Relaxed structures: Pca21 ZrO2(110) on P2/c ScNbO4(110)

1 cell of ZrO2(110) on 1 of ScNbO4(110), with [001] along [001]; the film is strained by +2.0% and −0.1% in the plane and −0.4% along its normal. The learned potential PET-MAD placed the film on the substrate, for up to three pairs of terminations. DFT then relaxed up to 6 Å on each side of the interface, with the rest of the substrate held and the rest of the film rigid, and the same atoms of each slab alone.

The interface (10 Nb, 80 O, 10 Sc and 20 Zr atoms), relaxed in r2SCAN+rVV10:
120
Lattice="5.0889 0 0 -0.0962 7.4417 0 0 0 50.4" pbc="T T F"
O 3.832 0.839 7.022
O 4.315 4.289 7.078
Sc 4.082 6.288 7.658
Nb 3.822 2.581 7.753
O 2.097 2.981 8.146
O 0.758 6.882 8.255
O 4.709 2.303 9.394
O 3.103 5.982 9.388
Sc 1.402 3.164 10.021
Nb 1.427 6.907 9.97
O 2.261 1.176 10.22
O 0.499 4.988 10.255
O 4.894 7.287 11.045
O 3.152 3.673 11.094
Sc 3.98 1.618 11.314
Nb 3.972 5.343 11.322
O 2.365 6.351 11.829
O 0.609 2.643 11.949
O 4.734 5.283 13.034
O 3.023 1.581 13.129
Nb 1.417 2.604 13.644
Sc 1.369 6.321 13.647
O 0.478 0.673 13.9
O 2.19 4.303 13.866
O 4.899 2.946 14.737
O 3.091 6.758 14.771
Nb 3.961 1.015 14.993
Sc 3.913 4.74 14.99
O 2.355 2.038 15.508
O 0.547 5.778 15.603
O 4.734 0.959 16.706
O 2.926 4.699 16.801
Sc 1.369 1.997 17.319
Nb 1.32 5.722 17.315
O 2.094 7.421 17.538
O 0.382 3.791 17.572
O 3.091 2.433 18.442
O 4.803 6.064 18.408
Sc 3.913 0.416 18.662
Nb 3.865 4.132 18.665
O 2.259 5.156 19.18
O 0.547 1.454 19.274
O 4.638 4.079 20.376
O 2.907 0.364 20.466
Nb 1.316 1.427 20.991
Sc 1.26 5.14 20.973
O 2.103 3.113 21.215
O 0.255 6.92 21.235
O 4.788 1.747 22.064
O 2.966 5.549 22.139
Nb 3.743 7.249 22.318
Sc 3.837 3.544 22.357
O 2.228 0.837 22.833
O 0.433 4.67 22.884
O 2.789 3.426 24.128
O 4.426 7.247 24.084
Sc 1.177 0.874 24.614
Nb 1.236 4.524 24.587
O 0.267 2.695 24.699
O 1.951 6.28 24.919
O 4.681 4.925 25.655
Zr 3.803 2.822 26.026
O 2.528 1.157 26.165
Zr 3.685 6.647 26.16
O 5.04 0.808 26.425
O 2.107 4.057 26.464
O 4.58 3.315 27.831
O 2.416 6.448 27.793
O 4.965 6.195 28.037
Zr 1.238 0.704 28.074
Zr 1.181 4.533 28.21
O 1.986 2.497 28.672
O 4.527 0.981 29.196
Zr 3.702 6.42 29.685
Zr 3.777 2.786 29.785
O 2.467 4.702 29.881
O 1.986 0.087 30.019
O 5.006 4.508 30.064
O 2.496 2.504 31.454
O 4.444 6.961 31.482
O 5.05 2.341 31.608
Zr 1.219 4.234 31.718
Zr 1.253 0.635 31.837
O 1.899 6.069 32.329
O 4.468 4.547 32.809
Zr 3.773 2.535 33.3
Zr 3.73 6.365 33.421
O 2.528 0.819 33.539
O 5.067 0.656 33.689
O 1.946 3.645 33.656
O 4.495 3.091 35.119
O 2.449 6.075 35.091
O 5.004 5.913 35.245
Zr 1.269 0.364 35.355
Zr 1.207 4.207 35.474
O 1.949 2.199 35.966
O 4.518 0.676 36.445
Zr 3.727 6.106 36.937
Zr 3.78 2.495 37.058
O 2.482 4.39 37.176
O 5.021 4.228 37.326
O 1.899 7.216 37.293
O 2.483 2.23 38.715
O 5.04 2.022 38.844
O 4.454 6.633 38.766
Zr 1.197 3.965 38.978
Zr 1.215 0.301 39.071
O 1.888 5.735 39.675
O 4.423 4.215 40.073
Zr 3.743 2.215 40.51
O 2.514 0.514 40.739
O 1.815 3.24 40.923
Zr 3.786 6.033 40.852
O 5.041 0.398 40.985
O 4.214 2.818 42.369
O 0.22 5.578 42.415
Zr 1.291 7.411 42.437
Zr 0.875 3.55 42.6
O 2.767 6.117 42.586
O 1.444 1.732 43.391

The strained slab of Pca21 ZrO2(110) alone (40 O and 20 Zr atoms), relaxed in r2SCAN+rVV10:
60
Lattice="5.0889 0 0 -0.0962 7.4417 0 0 0 32" pbc="T T F"
O 3.939 5.009 6.989
O 0.308 0.607 7.817
Zr 3.397 3.193 7.783
Zr 3.83 6.765 7.943
O 2.84 1.158 7.973
O 1.639 3.899 8.039
O 2.411 6.337 9.41
Zr 1.313 0.697 9.546
O 4.343 3.503 9.463
O 4.969 6.22 9.656
Zr 1.15 4.532 9.881
O 1.893 2.528 10.313
O 4.493 1.008 10.701
Zr 3.673 6.439 11.319
Zr 3.742 2.76 11.404
O 1.998 0.103 11.628
O 2.458 4.713 11.553
O 4.994 4.495 11.684
O 2.494 2.504 13.07
O 4.442 6.961 13.098
O 5.048 2.341 13.225
Zr 1.217 4.234 13.334
Zr 1.251 0.635 13.454
O 1.897 6.069 13.945
O 4.466 4.547 14.425
Zr 3.771 2.535 14.916
Zr 3.728 6.365 15.037
O 2.526 0.819 15.155
O 5.066 0.656 15.305
O 1.944 3.645 15.272
O 4.492 3.091 16.735
O 2.447 6.075 16.707
O 5.002 5.913 16.862
Zr 1.267 0.364 16.971
Zr 1.205 4.207 17.091
O 1.947 2.199 17.582
O 4.516 0.676 18.062
Zr 3.725 6.106 18.553
Zr 3.778 2.495 18.674
O 2.48 4.39 18.792
O 5.019 4.228 18.942
O 1.897 7.217 18.909
O 2.481 2.23 20.331
O 4.452 6.633 20.383
O 5.038 2.022 20.46
Zr 1.195 3.965 20.595
Zr 1.213 0.301 20.687
O 1.886 5.735 21.291
O 4.42 4.215 21.689
Zr 3.741 2.215 22.126
O 2.512 0.514 22.355
O 1.813 3.24 22.539
Zr 3.784 6.033 22.468
O 5.039 0.398 22.601
O 4.212 2.818 23.985
O 0.218 5.578 24.031
Zr 1.289 7.411 24.053
Zr 0.873 3.55 24.216
O 2.765 6.117 24.202
O 1.442 1.732 25.008

The interface (10 Nb, 80 O, 10 Sc and 20 Zr atoms), relaxed in r2SCAN+rVV10:
120
Lattice="5.0889 0 0 -0.0962 7.4417 0 0 0 50.4" pbc="T T F"
O 3.832 0.839 7.362
O 4.315 4.289 7.419
Sc 4.082 6.288 7.999
Nb 3.822 2.581 8.094
O 2.097 2.981 8.487
O 0.758 6.882 8.596
O 4.709 2.303 9.735
O 3.103 5.982 9.729
Nb 1.427 6.907 10.311
Sc 1.402 3.164 10.361
O 2.261 1.176 10.561
O 0.499 4.988 10.596
O 3.152 3.673 11.435
O 4.894 7.287 11.386
Sc 3.98 1.618 11.655
Nb 3.972 5.343 11.663
O 2.365 6.351 12.169
O 0.609 2.643 12.29
O 4.734 5.283 13.375
O 3.023 1.581 13.47
Nb 1.417 2.604 13.984
Sc 1.369 6.321 13.988
O 0.478 0.673 14.241
O 2.19 4.303 14.207
O 4.899 2.946 15.078
O 3.091 6.758 15.112
Nb 3.961 1.015 15.334
Sc 3.913 4.74 15.331
O 2.355 2.038 15.849
O 0.547 5.778 15.944
O 4.734 0.959 17.047
O 2.926 4.699 17.142
Sc 1.369 1.997 17.66
Nb 1.32 5.722 17.656
O 0.382 3.791 17.913
O 2.094 7.421 17.879
O 4.803 6.064 18.749
O 3.091 2.433 18.783
Sc 3.913 0.416 19.002
Nb 3.865 4.132 19.006
O 2.259 5.156 19.52
O 0.547 1.454 19.615
O 4.651 4.071 20.713
O 2.922 0.374 20.809
Nb 1.333 1.419 21.328
Sc 1.265 5.146 21.309
O 2.109 3.116 21.537
O 0.271 6.926 21.601
O 4.841 1.741 22.481
O 2.978 5.548 22.455
Sc 3.843 3.53 22.665
Nb 3.75 7.245 22.699
O 2.281 0.895 23.17
O 0.453 4.629 23.23
O 4.458 7.162 24.442
O 2.939 3.503 24.5
Sc 1.17 0.865 24.933
Nb 1.36 4.551 24.872
O 2.007 6.347 25.078
O 0.418 2.746 25.222
O 2.616 1.276 26.322
O -0.039 4.958 26.254
Zr 3.898 2.875 26.53
Zr 3.62 6.581 26.522
O 2.535 4.484 26.742
O 5.066 0.718 26.826
O 2.094 6.725 27.882
Zr 1.405 1.113 28.282
O 0.058 2.997 28.261
Zr 1.183 4.781 28.272
O 2.634 2.731 28.529
O 4.58 5.985 28.493
O 0.091 0.871 29.91
O 2.107 5.221 30.008
O 2.652 0.657 30.159
Zr 3.882 2.566 30.184
Zr 3.827 6.425 30.321
O 4.668 4.392 30.704
O 2.059 2.867 31.301
Zr 1.364 0.856 31.792
Zr 1.321 4.685 31.913
O 0.023 6.581 32.031
O 4.625 1.966 32.148
O 2.562 6.418 32.181
O 2.086 1.411 33.611
O 0.041 4.396 33.584
O 2.595 4.233 33.738
Zr 3.853 6.126 33.847
Zr 3.887 2.527 33.967
O 4.629 0.519 34.459
O 2.013 6.439 34.938
Zr 1.318 4.427 35.429
Zr 1.371 0.815 35.55
O 0.073 2.711 35.668
O 2.612 2.548 35.818
O 4.579 5.537 35.785
O 0.091 0.526 37.22
O 2.039 4.983 37.248
O 2.645 0.363 37.375
Zr 3.903 2.256 37.484
Zr 3.841 6.099 37.604
O 4.582 4.091 38.095
O 2.066 2.561 38.567
Zr 1.342 0.522 39.008
Zr 1.35 4.404 39.146
O 0.025 6.271 39.29
O 4.636 1.672 39.426
O 2.56 6.137 39.475
O 2.15 1.054 40.827
O 0.074 4.077 40.826
O 2.606 3.977 40.968
Zr 3.89 2.275 41.274
Zr 3.869 5.814 41.272
O 4.676 0.235 41.708
O 2.137 6.168 42.492
Zr 1.404 0.669 42.591
Zr 1.24 4.095 42.57
O 0.126 2.38 42.814
O 2.562 2.27 43.046
O 4.746 5.203 43.024

The strained slab of Pca21 ZrO2(110) alone (40 O and 20 Zr atoms), relaxed in r2SCAN+rVV10:
60
Lattice="5.0889 0 0 -0.0962 7.4417 0 0 0 30.24" pbc="T T F"
O 2.227 1.741 6.789
O -0.026 4.683 6.778
O 2.624 4.555 7.016
Zr 3.788 2.862 7.245
Zr 3.873 6.278 7.22
O 4.735 0.79 7.324
O 2.054 6.717 8.095
Zr 1.367 1.12 8.534
Zr 1.301 4.675 8.546
O 0.066 2.96 8.847
O 2.622 2.861 8.997
O 4.63 5.901 8.987
O 0.084 0.807 10.345
O 2.043 5.276 10.386
O 2.642 0.665 10.541
Zr 3.919 2.531 10.663
Zr 3.808 6.43 10.807
O 4.584 4.388 11.241
O 2.058 2.862 11.72
Zr 1.363 0.851 12.211
Zr 1.32 4.681 12.332
O 0.022 6.576 12.45
O 4.624 1.961 12.567
O 2.561 6.414 12.6
O 2.085 1.407 14.03
O 0.04 4.391 14.003
O 2.594 4.228 14.157
Zr 3.852 6.121 14.266
Zr 3.886 2.522 14.386
O 4.628 0.514 14.877
O 2.011 6.434 15.357
Zr 1.317 4.422 15.848
Zr 1.37 0.81 15.969
O 0.072 2.706 16.087
O 2.611 2.543 16.237
O 4.578 5.532 16.204
O 0.09 0.521 17.639
O 2.038 4.978 17.667
O 2.644 0.358 17.794
Zr 3.902 2.251 17.903
Zr 3.84 6.094 18.023
O 4.582 4.086 18.514
O 2.065 2.556 18.986
Zr 1.341 0.517 19.427
Zr 1.349 4.4 19.565
O 0.024 6.267 19.709
O 4.635 1.667 19.845
O 2.559 6.132 19.894
O 2.149 1.049 21.246
O 0.073 4.072 21.245
O 2.605 3.972 21.387
Zr 3.889 2.27 21.693
Zr 3.868 5.809 21.691
O 4.675 0.23 22.127
O 2.136 6.163 22.911
Zr 1.403 0.665 23.01
Zr 1.239 4.09 22.989
O 0.125 2.375 23.233
O 4.745 5.199 23.443
O 2.561 2.265 23.465
